Relaxed surfaces of CdSb4Rh2Mg3Cu2 (P-4m2)

Miller indices refer to the conventional cell with roughly a = 4.4 Å, c = 12.4 Å. A slab's termination, or an adsorbate's site, needn't be the most stable one. Unless it was free, the lattice is the bulk crystal's, which may come from another functional.

A (112) slab (4 Cd, 8 Cu, 12 Mg, 8 Rh and 16 Sb atoms), relaxed in r2SCAN+rVV10:
48
Lattice="6.1819 0 0 0 13.8926 0 0 0 25.4437" pbc="T T F"
Sb 3.005 1.081 7.192
Mg 6.109 1.249 7.33
Rh 4.576 13.125 8.156
Cu 1.749 5.85 8.286
Mg 3.364 3.704 8.406
Sb 0.04 4.077 8.425
Cd 0.144 11.062 8.366
Sb 3.027 11.118 8.622
Cu 1.537 2.043 9.289
Rh 4.634 9.225 9.383
Mg 6.163 7.042 9.845
Sb 3.205 7.054 9.851
Mg 3.031 0.007 10.046
Sb 6.12 0.034 10.092
Cu 4.64 4.848 10.516
Rh 1.45 11.878 10.717
Sb 3.079 2.816 11.34
Mg 6.162 2.827 11.263
Cd 3.039 9.824 11.442
Sb 6.139 9.774 11.409
Rh 1.538 7.596 11.908
Cu 4.59 0.775 12.11
Mg 3.072 5.587 12.587
Sb 6.13 5.575 12.627
Sb 3.039 12.583 12.816
Mg 6.163 12.571 12.856
Cu 1.499 3.49 13.334
Rh 4.629 10.561 13.536
Cd 6.13 8.333 14.002
Sb 3.048 8.383 14.035
Sb 6.17 1.449 14.104
Mg 3.071 1.437 14.181
Rh 4.54 6.279 14.727
Cu 1.549 13.31 14.928
Sb 3.029 4.231 15.352
Mg 6.122 4.258 15.397
Sb 0.114 11.103 15.593
Mg 3.072 11.116 15.599
Rh 1.543 8.933 16.061
Cu 4.628 2.222 16.155
Sb 6.118 7.039 16.822
Sb 3.131 0.188 17.019
Mg 0.273 0.561 17.037
Cd 3.235 7.096 17.078
Cu 4.84 12.307 17.158
Rh 1.485 5.032 17.288
Mg 3.018 3.016 18.114
Sb 6.096 3.184 18.252

A (103) slab (4 Cd, 8 Cu, 12 Mg, 8 Rh and 16 Sb atoms), relaxed in r2SCAN+rVV10 with the first 19 atoms held:
48
Lattice="4.3712 0 0 0 18.0764 0 0 0 27.1734" pbc="T T F"
Rh 0 2.688 11.283
Sb 0 0.049 11.677
Mg 2.186 9.125 11.717
Rh 2.186 6.51 12.137
Sb 2.186 3.806 12.462
Mg 0 12.844 12.462
Cu 0 10.215 12.866
Sb 0 7.563 13.247
Mg 2.186 16.564 13.207
Cu 2.186 13.888 13.562
Cd 0 2.221 13.966
Sb 2.186 11.259 13.966
Rh 0 17.593 14.292
Mg 2.186 5.954 14.725
Sb 0 14.954 14.686
Rh 2.186 3.339 15.145
Sb 2.186 0.635 15.471
Mg 0 9.673 15.471
Cu 0 7.044 15.874
Mg 2.186 4.659 7.593
Cd 0 8.542 7.948
Rh 0 5.847 8.462
Sb 0 3.16 8.63
Mg 2.186 12.332 8.784
Rh 2.186 9.701 9.179
Sb 2.186 7.025 9.424
Mg 0 16.037 9.474
Cu 0 13.398 9.898
Mg 2.186 1.706 10.07
Sb 0 10.761 10.175
Cu 2.186 17.083 10.633
Sb 2.186 14.449 10.941
Cd 0 5.359 11.039
Sb 0 4.318 16.184
Mg 2.186 13.305 16.224
Cu 2.186 10.713 16.665
Sb 2.186 8.126 16.981
Cd 0 17.118 16.957
Rh 0 14.421 17.283
Sb 0 11.816 17.643
Mg 2.186 2.872 17.826
Rh 2.186 0.159 18.119
Sb 2.186 15.516 18.304
Mg 0 6.157 18.397
Cu 0 3.718 19.148
Sb 0 1.142 19.153
Cu 2.186 7.139 19.277
Sb 2.186 4.804 20.155

A (100) slab (6 Cd, 12 Cu, 18 Mg, 12 Rh and 24 Sb atoms), relaxed in r2SCAN+rVV10:
72
Lattice="4.3712 0 0 0 24.8827 0 0 0 27.4937" pbc="T T F"
Cd 0 0.057 7.181
Sb 0 3.184 7.24
Sb 0 9.093 7.22
Mg 0 6.115 7.331
Rh 2.186 1.661 7.362
Cu 2.186 7.74 7.387
Sb 2.186 18.72 9.224
Rh 0 10.765 9.255
Mg 2.186 21.746 9.256
Sb 2.186 0.008 9.392
Mg 2.186 9.297 9.42
Sb 2.186 12.335 9.365
Rh 0 23.413 9.439
Mg 2.186 3.076 9.477
Cu 0 4.615 9.54
Sb 2.186 6.12 9.462
Mg 2.186 15.786 9.475
Cu 0 17.356 9.48
Rh 2.186 14.049 11.437
Sb 0 15.562 11.45
Sb 0 9.305 11.538
Cd 0 12.388 11.481
Mg 0 18.758 11.538
Cu 2.186 20.202 11.515
Sb 0 21.752 11.489
Mg 0 6.206 11.634
Cu 2.186 7.735 11.589
Cd 0 0.024 11.655
Rh 2.186 1.59 11.678
Sb 0 3.125 11.703
Sb 2.186 12.412 13.622
Mg 2.186 15.537 13.647
Cu 0 17.139 13.645
Rh 0 10.794 13.74
Sb 2.186 18.672 13.707
Mg 2.186 21.758 13.7
Mg 2.186 3.095 13.847
Cu 0 4.697 13.849
Sb 2.186 6.231 13.787
Mg 2.186 9.317 13.793
Rh 0 23.236 13.754
Sb 2.186 24.854 13.871
Cd 0 12.465 15.839
Rh 2.186 14.031 15.815
Sb 0 15.567 15.79
Mg 0 18.647 15.859
Cu 2.186 20.177 15.904
Sb 0 3.121 16.044
Mg 0 6.316 15.955
Cu 2.186 7.761 15.979
Sb 0 9.311 16.005
Sb 0 21.746 15.955
Cd 0 24.83 16.013
Rh 2.186 1.608 16.056
Mg 2.186 3.345 18.018
Cu 0 4.914 18.014
Mg 2.186 15.518 18.017
Cu 0 17.056 17.954
Sb 2.186 18.561 18.032
Rh 0 10.972 18.055
Sb 2.186 12.45 18.102
Mg 2.186 21.738 18.073
Sb 2.186 24.776 18.129
Mg 2.186 9.305 18.238
Rh 0 23.206 18.239
Sb 2.186 6.278 18.27
Rh 2.186 14.102 20.132
Cu 2.186 20.181 20.106
Mg 0 18.557 20.163
Cd 0 12.498 20.312
Sb 0 15.625 20.254
Sb 0 21.535 20.274

A (001) slab (2 Cd, 4 Cu, 6 Mg, 4 Rh and 8 Sb atoms), relaxed in RPBE with the first 17 atoms held:
24
Lattice="6.3293 0 0 0 6.3293 0 0 0 27.0956" pbc="T T F"
Cu 4.747 1.582 6.463
Sb 0.051 3.215 7.435
Sb 3.114 6.279 7.435
Mg 3.013 3.316 7.566
Mg 0.152 6.178 7.566
Cu 1.582 1.582 9.05
Cu 4.747 4.747 9.05
Sb 0 0 10.643
Sb 3.165 3.165 10.643
Mg 3.165 0 10.677
Mg 0 3.165 10.677
Rh 4.747 1.582 12.184
Rh 1.582 4.747 12.184
Cd 0 0 13.853
Sb 3.165 0 13.853
Sb 0 3.165 13.853
Cd 3.165 3.165 13.853
Rh 1.582 1.582 15.534
Rh 4.747 4.747 15.534
Mg 3.288 0.123 16.953
Mg 6.206 3.041 16.953
Sb 6.29 0.04 17.076
Sb 3.204 3.125 17.076
Cu 1.582 4.747 18.16

A (001) slab with H added as an adsorbate (2 Cd, 4 Cu, 1 H, 6 Mg, 4 Rh and 8 Sb atoms), relaxed in RPBE with the first 17 atoms held:
25
Lattice="6.3293 0 0 0 6.3293 0 0 0 27.0956" pbc="T T F"
Cu 1.582 4.747 6.44
Sb 6.29 0.039 7.53
Sb 3.204 3.126 7.53
Mg 3.287 0.122 7.651
Mg 6.207 3.042 7.651
Rh 1.582 1.582 9.074
Rh 4.747 4.747 9.074
Cd 0 0 10.743
Sb 3.165 0 10.743
Sb 0 3.165 10.743
Cd 3.165 3.165 10.743
Rh 4.747 1.582 12.411
Rh 1.582 4.747 12.411
Mg 3.165 0 13.918
Mg 0 3.165 13.918
Sb 0 0 13.952
Sb 3.165 3.165 13.952
Cu 1.54 1.519 15.573
Cu 4.81 4.79 15.573
Sb 0.032 3.147 17.046
Mg 3.198 3.131 17.05
Sb 3.182 6.297 17.046
Mg 0.392 5.937 17.454
Cu 4.995 1.334 18.26
H 6.001 0.329 19.047

A (001) slab with H added as an adsorbate (2 Cd, 4 Cu, 1 H, 6 Mg, 4 Rh and 8 Sb atoms), relaxed in RPBE with the first 17 atoms held:
25
Lattice="6.3293 0 0 0 6.3293 0 0 0 27.0956" pbc="T T F"
Cu 4.747 1.582 6.463
Sb 0.051 3.215 7.435
Sb 3.114 6.279 7.435
Mg 3.013 3.316 7.566
Mg 0.152 6.178 7.566
Cu 1.582 1.582 9.05
Cu 4.747 4.747 9.05
Sb 0 0 10.643
Sb 3.165 3.165 10.643
Mg 3.165 0 10.677
Mg 0 3.165 10.677
Rh 4.747 1.582 12.184
Rh 1.582 4.747 12.184
Cd 0 0 13.853
Sb 3.165 0 13.853
Sb 0 3.165 13.853
Cd 3.165 3.165 13.853
Rh 1.55 1.62 15.519
Rh 4.784 4.714 15.519
Sb 3.137 3.164 16.983
Sb -0.001 6.302 16.983
Mg 3.119 6.284 16.955
Mg 6.036 2.872 17.236
Cu 1.347 4.512 18.288
H 0.312 3.477 18.986

A (001) slab with H added as an adsorbate (2 Cd, 4 Cu, 1 H, 6 Mg, 4 Rh and 8 Sb atoms), relaxed in RPBE with the first 17 atoms held:
25
Lattice="6.3293 0 0 0 6.3293 0 0 0 27.0956" pbc="T T F"
Cu 4.747 1.582 6.463
Sb 0.051 3.215 7.435
Sb 3.114 6.279 7.435
Mg 3.013 3.316 7.566
Mg 0.152 6.178 7.566
Cu 1.582 1.582 9.05
Cu 4.747 4.747 9.05
Sb 0 0 10.643
Sb 3.165 3.165 10.643
Mg 3.165 0 10.677
Mg 0 3.165 10.677
Rh 4.747 1.582 12.184
Rh 1.582 4.747 12.184
Cd 0 0 13.853
Sb 3.165 0 13.853
Sb 0 3.165 13.853
Cd 3.165 3.165 13.853
Rh 1.562 1.591 15.548
Rh 4.738 4.767 15.548
Mg 3.257 0.116 17.013
Mg 6.213 3.072 17.013
Sb 0.036 6.294 16.988
Sb 3.123 3.206 17.056
Cu 1.631 4.699 18.543
H 1.058 5.271 19.84

A (001) slab (2 Cd, 4 Cu, 6 Mg, 4 Rh and 8 Sb atoms), relaxed in RPBE with the first 17 atoms held:
24
Lattice="6.3293 0 0 0 6.3293 0 0 0 27.0956" pbc="T T F"
Cu 1.582 4.747 6.44
Sb 6.29 0.039 7.53
Sb 3.204 3.126 7.53
Mg 3.287 0.122 7.651
Mg 6.207 3.042 7.651
Rh 1.582 1.582 9.074
Rh 4.747 4.747 9.074
Cd 0 0 10.743
Sb 3.165 0 10.743
Sb 0 3.165 10.743
Cd 3.165 3.165 10.743
Rh 4.747 1.582 12.411
Rh 1.582 4.747 12.411
Mg 3.165 0 13.918
Mg 0 3.165 13.918
Sb 0 0 13.952
Sb 3.165 3.165 13.952
Cu 1.581 1.582 15.542
Cu 4.747 4.748 15.542
Mg 3.016 3.313 17.025
Mg 0.153 6.176 17.03
Sb 0.047 3.215 17.163
Sb 3.115 6.282 17.163
Cu 4.748 1.581 18.148

A (114) slab (4 Cd, 8 Cu, 12 Mg, 8 Rh and 16 Sb atoms), relaxed in RPBE:
48
Lattice="6.3293 0 0 0 17.9423 0 0 0 21.2198" pbc="T T F"
Sb 3.106 0.02 7.079
Cd 0.127 9.048 7.127
Sb 3.266 4.623 7.153
Sb 3.183 13.437 7.223
Cu 4.564 2.275 7.303
Mg 6.248 4.63 7.342
Mg 0.04 13.429 7.298
Cu 4.565 15.709 7.323
Mg 6.204 0.014 7.359
Sb 3.253 9.085 7.369
Rh 4.707 6.859 7.451
Rh 4.736 11.272 7.464
Rh 1.669 4.462 9.296
Cu 1.636 0.001 9.405
Sb 0.028 2.277 9.393
Sb 0.025 15.716 9.397
Mg 3.147 2.241 9.482
Sb 0.005 6.836 9.537
Sb 0.03 11.289 9.543
Cu 1.622 13.528 9.545
Mg 3.147 15.737 9.482
Rh 1.636 9.11 9.556
Mg 3.201 11.31 9.572
Cd 3.146 6.776 9.661
Mg 0.036 0.015 11.648
Cd 6.311 4.549 11.559
Sb 3.195 0.036 11.676
Rh 4.801 2.215 11.664
Sb 3.169 4.489 11.683
Mg 6.311 9.084 11.738
Mg 6.311 13.53 11.738
Cu 4.786 15.739 11.674
Sb 3.192 9.048 11.827
Cu 4.801 11.324 11.815
Sb 3.19 13.551 11.823
Rh 4.834 6.863 11.924
Rh 1.571 0.053 13.756
Rh 1.542 4.466 13.769
Sb 0.088 2.24 13.851
Mg 3.084 6.695 13.878
Cu 1.399 9.05 13.916
Mg 3.039 11.311 13.861
Cu 1.4 13.558 13.897
Mg 3.204 15.838 13.922
Sb 0.019 15.83 13.997
Cd 3.292 2.277 14.092
Sb 0.102 6.702 14.066
Sb 6.271 11.305 14.141

A (114) slab with H added as an adsorbate (4 Cd, 8 Cu, 1 H, 12 Mg, 8 Rh and 16 Sb atoms), relaxed in RPBE with the first 24 atoms held:
49
Lattice="6.3293 0 0 0 17.9423 0 0 0 21.2198" pbc="T T F"
Sb 3.106 0.02 5.829
Sb 3.266 4.623 5.903
Cd 0.127 9.048 5.877
Mg 0.04 13.429 6.048
Sb 3.183 13.437 5.973
Mg 6.204 0.014 6.109
Cu 4.564 2.275 6.053
Mg 6.248 4.63 6.092
Sb 3.253 9.085 6.119
Cu 4.565 15.709 6.073
Rh 4.707 6.859 6.201
Rh 4.736 11.272 6.214
Rh 1.669 4.462 8.046
Sb 0.028 2.277 8.143
Sb 0.025 15.716 8.147
Cu 1.636 0.001 8.155
Mg 3.147 2.241 8.232
Mg 3.147 15.737 8.232
Sb 0.005 6.836 8.287
Rh 1.636 9.11 8.306
Sb 0.03 11.289 8.293
Mg 3.201 11.31 8.322
Cu 1.622 13.528 8.295
Cd 3.146 6.776 8.411
Mg 0.037 0.02 10.402
Sb 3.198 0.051 10.433
Rh 4.806 2.236 10.374
Sb 3.229 4.475 10.442
Cd 0.093 4.551 10.409
Cu 4.784 15.746 10.419
Mg 6.311 9.088 10.481
Mg 6.307 13.533 10.483
Rh 4.843 6.841 10.646
Sb 3.2 9.025 10.562
Cu 4.8 11.324 10.565
Sb 3.192 13.549 10.577
Rh 1.574 0.054 12.508
Sb 0.122 2.281 12.568
Mg 3.017 11.277 12.588
Cu 1.392 13.536 12.639
Rh 1.736 4.421 12.678
Mg 3.137 6.697 12.67
Cu 1.405 8.994 12.65
Sb 0.03 15.821 12.731
Mg 3.215 15.847 12.674
Sb 0.098 6.659 12.784
Cd 3.396 2.185 12.895
Sb 6.276 11.265 12.885
H 2.9 4.994 13.712
